Relaxed structures: R-3m CuAlO2(11-20) on P63/mmc WS2(0001)

2 cells of CuAlO2(11-20) on 6 of WS2(0001), with [2-201] along [11-20]; the film is strained by −2.9% and −3.2% in the plane and +1.8% along its normal. The learned potential PET-MAD placed the film on the substrate, for up to three pairs of terminations. DFT then relaxed up to 6 Å on each side of the interface, with the rest of the substrate held and the rest of the film rigid, and the same atoms of each slab alone.

The interface (26 Al, 26 Cu, 52 O, 48 S and 24 W atoms), relaxed in r2SCAN+rVV10:
176
Lattice="-6.3348 0 0 1.5837 -8.2292 0 0 0 56" pbc="T T F"
S -3.166 -7.316 7.158
S 0.001 -7.316 7.158
S -4.75 -4.573 7.158
S -1.583 -4.573 7.158
S -3.166 -1.83 7.158
S 0.001 -1.83 7.158
W -4.752 -6.402 8.72
W -1.584 -6.402 8.72
W -3.168 -3.659 8.72
W -0.001 -3.659 8.72
W -4.752 -0.916 8.72
W -1.584 -0.916 8.72
S -3.167 -7.315 10.282
S 0 -7.315 10.282
S -4.751 -4.572 10.282
S -1.584 -4.572 10.282
S -3.167 -1.829 10.282
S 0 -1.829 10.282
S -4.751 -6.401 13.334
S -1.584 -6.401 13.334
S -3.167 -3.657 13.334
S 0 -3.657 13.334
S -4.751 -0.914 13.334
S -1.584 -0.914 13.334
W -3.167 -7.315 14.896
W 0 -7.315 14.896
W -4.751 -4.572 14.896
W -1.584 -4.572 14.896
W -3.167 -1.829 14.896
W 0 -1.829 14.896
S -4.751 -6.401 16.458
S -1.584 -6.401 16.458
S -3.167 -3.657 16.458
S 0 -3.657 16.458
S -4.751 -0.914 16.458
S -1.584 -0.914 16.458
S -3.167 -7.315 19.544
S 0 -7.315 19.544
S -4.751 -4.572 19.544
S -1.584 -4.572 19.544
S -3.167 -1.829 19.544
S 0 -1.829 19.544
W -4.751 -6.401 21.106
W -1.584 -6.401 21.106
W -3.167 -3.657 21.106
W 0 -3.657 21.106
W -4.751 -0.914 21.106
W -1.584 -0.914 21.106
S -3.167 -7.315 22.668
S 0 -7.315 22.668
S -4.751 -4.572 22.668
S -1.584 -4.572 22.668
S -3.167 -1.829 22.668
S 0 -1.829 22.668
S -4.758 -6.389 25.713
S -1.608 -6.397 25.695
S -3.174 -3.655 25.712
S 0.007 -3.656 25.702
S -4.758 -0.904 25.71
S -1.588 -0.917 25.687
W -0.023 -7.316 27.247
W -3.179 -7.311 27.279
W -4.759 -4.564 27.286
W -1.578 -4.57 27.256
W -3.167 -1.819 27.263
W -0.007 -1.828 27.263
S -4.797 -6.415 28.83
S -1.591 -6.397 28.826
S -3.141 -3.644 28.829
S -0.004 -3.649 28.836
S -4.758 -0.915 28.847
S -1.586 -0.902 28.805
O -0.327 -7.853 31.462
Cu -1.96 -7.045 31.483
O -3.594 -6.257 31.534
O -4.367 -3.761 31.536
Cu 0.332 -2.976 31.485
O -1.301 -2.169 31.454
Al 1.199 -7.049 31.686
Al -2.825 -2.972 31.688
Al -1.606 -0.895 32.839
Al -3.981 -5.01 32.896
O 0.753 -5.884 32.995
Cu -0.813 -5.01 33.026
O -2.38 -4.137 32.997
O -3.21 -1.765 32.983
Cu -4.773 -0.896 33.019
O 0 -0.027 32.982
O -0.435 -7.975 34.38
Cu -2.001 -7.069 34.395
Al 1.164 -7.072 34.436
O -3.569 -6.165 34.404
O -4.393 -3.855 34.404
Cu 0.373 -2.951 34.395
Al -2.792 -2.948 34.437
O -1.192 -2.045 34.38
Al -3.982 -5.01 35.84
Al -1.606 -0.895 35.83
O 1.582 -8.219 35.856
O 0.746 -5.92 35.858
Cu -0.814 -5.01 35.861
O -2.374 -4.101 35.858
O -3.21 -1.801 35.856
Cu -4.773 -0.895 35.858
O -0.441 -7.981 37.295
Cu -2 -7.065 37.294
Al 1.166 -7.068 37.296
O -3.563 -6.153 37.295
O -4.4 -3.866 37.295
Al -2.793 -2.953 37.296
Cu 0.375 -2.95 37.294
O -1.187 -2.039 37.295
O -4.75 -8.21 38.738
O 0.747 -5.924 38.738
Al -3.981 -5.011 38.738
Cu -0.813 -5.008 38.737
O -2.375 -4.096 38.738
O -3.212 -1.809 38.738
Cu -4.772 -0.893 38.737
Al -1.606 -0.896 38.738
O -0.441 -7.981 40.181
Cu -2 -7.065 40.18
Al 1.166 -7.068 40.181
O -3.563 -6.153 40.181
O -4.4 -3.866 40.181
Al -2.793 -2.953 40.181
Cu 0.375 -2.95 40.18
O -1.187 -2.039 40.181
O -4.75 -8.21 41.624
O 0.747 -5.924 41.624
Al -3.981 -5.011 41.624
Cu -0.813 -5.008 41.623
O -2.375 -4.096 41.624
O -3.212 -1.809 41.624
Cu -4.772 -0.893 41.623
Al -1.606 -0.896 41.624
O -0.441 -7.981 43.067
Cu -2 -7.065 43.065
Al 1.166 -7.068 43.067
O -3.563 -6.153 43.066
O -4.4 -3.866 43.067
Al -2.793 -2.953 43.067
Cu 0.375 -2.95 43.065
O -1.187 -2.039 43.066
O 1.581 -8.219 44.499
O 0.748 -5.917 44.498
Al -3.983 -5.011 44.53
Cu -0.814 -5.009 44.499
O -2.378 -4.105 44.499
O -3.212 -1.803 44.498
Cu -4.773 -0.895 44.499
Al -1.607 -0.896 44.53
Al 1.164 -7.068 45.913
Al -2.795 -2.954 45.913
O -0.434 -7.972 45.969
Cu -2.001 -7.066 45.953
O -3.573 -6.165 45.972
O -4.393 -3.858 45.969
Cu 0.374 -2.951 45.953
O -1.198 -2.05 45.972
Cu -0.817 -5.012 47.342
Cu -4.776 -0.897 47.342
O 0.753 -5.875 47.363
O -2.385 -4.146 47.365
O -3.206 -1.761 47.363
O -0.01 -0.032 47.365
Al -3.983 -5.011 47.515
Al -1.608 -0.896 47.515
Al 1.164 -7.068 48.646
Al -2.795 -2.954 48.646
O -0.357 -7.853 48.909
Cu -2.002 -7.064 48.869
O -3.651 -6.282 48.914
O -4.316 -3.739 48.909
Cu 0.373 -2.95 48.869
O -1.275 -2.167 48.914

The strained slab of R-3m CuAlO2(11-20) alone (26 Al, 26 Cu and 52 O atoms), relaxed in r2SCAN+rVV10:
104
Lattice="-6.3348 0 0 1.5837 -8.2292 0 0 0 30.72" pbc="T T F"
O -0.359 -7.85 6.626
O -3.654 -6.279 6.625
O -4.317 -3.736 6.626
O -1.278 -2.165 6.626
Cu -2.006 -7.065 6.676
Cu 0.37 -2.95 6.676
Al 1.161 -7.065 6.892
Al -2.798 -2.951 6.892
Al -3.986 -5.008 8.024
Al -1.61 -0.893 8.024
O 0.751 -5.874 8.175
Cu -0.818 -5.008 8.21
O -2.388 -4.141 8.174
O -3.208 -1.76 8.175
Cu -4.777 -0.894 8.21
O -0.012 -0.027 8.174
O -0.437 -7.97 9.565
Cu -2.005 -7.065 9.579
Al 1.162 -7.065 9.623
O -3.573 -6.161 9.565
O -4.397 -3.855 9.565
Al -2.797 -2.951 9.623
Cu 0.37 -2.95 9.579
O -1.198 -2.046 9.564
O 1.579 -8.215 11.037
O 0.746 -5.916 11.037
Al -3.985 -5.008 11.011
Cu -0.817 -5.008 11.044
O -2.38 -4.101 11.037
O -3.214 -1.801 11.038
Cu -4.776 -0.893 11.044
Al -1.609 -0.893 11.011
O -0.443 -7.979 12.475
Cu -2.003 -7.063 12.474
Al 1.164 -7.066 12.475
O -3.565 -6.151 12.475
O -4.402 -3.864 12.475
Al -2.796 -2.951 12.475
Cu 0.373 -2.948 12.474
O -1.189 -2.037 12.475
O -4.753 -8.208 13.917
O 0.745 -5.922 13.918
Al -3.983 -5.008 13.918
Cu -0.815 -5.006 13.916
O -2.377 -4.094 13.917
O -3.215 -1.807 13.918
Cu -4.774 -0.891 13.916
Al -1.608 -0.894 13.918
O -0.443 -7.979 15.36
Cu -2.003 -7.063 15.359
Al 1.164 -7.066 15.36
O -3.565 -6.151 15.36
O -4.402 -3.864 15.36
Al -2.796 -2.951 15.36
Cu 0.373 -2.948 15.359
O -1.189 -2.037 15.36
O -4.753 -8.208 16.803
O 0.745 -5.922 16.803
Al -3.983 -5.008 16.803
Cu -0.815 -5.006 16.802
O -2.377 -4.094 16.803
O -3.215 -1.807 16.803
Cu -4.774 -0.891 16.802
Al -1.608 -0.894 16.803
O -0.443 -7.979 18.246
Cu -2.003 -7.063 18.245
Al 1.164 -7.066 18.246
O -3.565 -6.151 18.246
O -4.402 -3.864 18.246
Al -2.796 -2.951 18.246
Cu 0.373 -2.948 18.245
O -1.189 -2.037 18.246
O 1.579 -8.217 19.679
O 0.745 -5.915 19.678
Al -3.985 -5.009 19.709
Cu -0.816 -5.007 19.679
O -2.38 -4.103 19.679
O -3.214 -1.801 19.678
Cu -4.776 -0.893 19.679
Al -1.61 -0.894 19.709
O -0.436 -7.97 21.149
Cu -2.004 -7.064 21.133
Al 1.162 -7.066 21.092
O -4.395 -3.856 21.149
Al -2.798 -2.951 21.092
Cu 0.372 -2.949 21.133
O -3.576 -6.162 21.151
O -1.2 -2.048 21.151
O 0.751 -5.873 22.542
Cu -0.819 -5.01 22.522
O -2.388 -4.144 22.545
O -3.208 -1.758 22.542
Cu -4.778 -0.895 22.522
O -0.012 -0.03 22.545
Al -3.986 -5.009 22.695
Al -1.61 -0.894 22.695
Al 1.162 -7.066 23.825
Al -2.798 -2.951 23.825
Cu -2.005 -7.062 24.048
Cu 0.371 -2.948 24.048
O -0.359 -7.851 24.088
O -3.653 -6.28 24.093
O -4.319 -3.737 24.088
O -1.277 -2.165 24.093
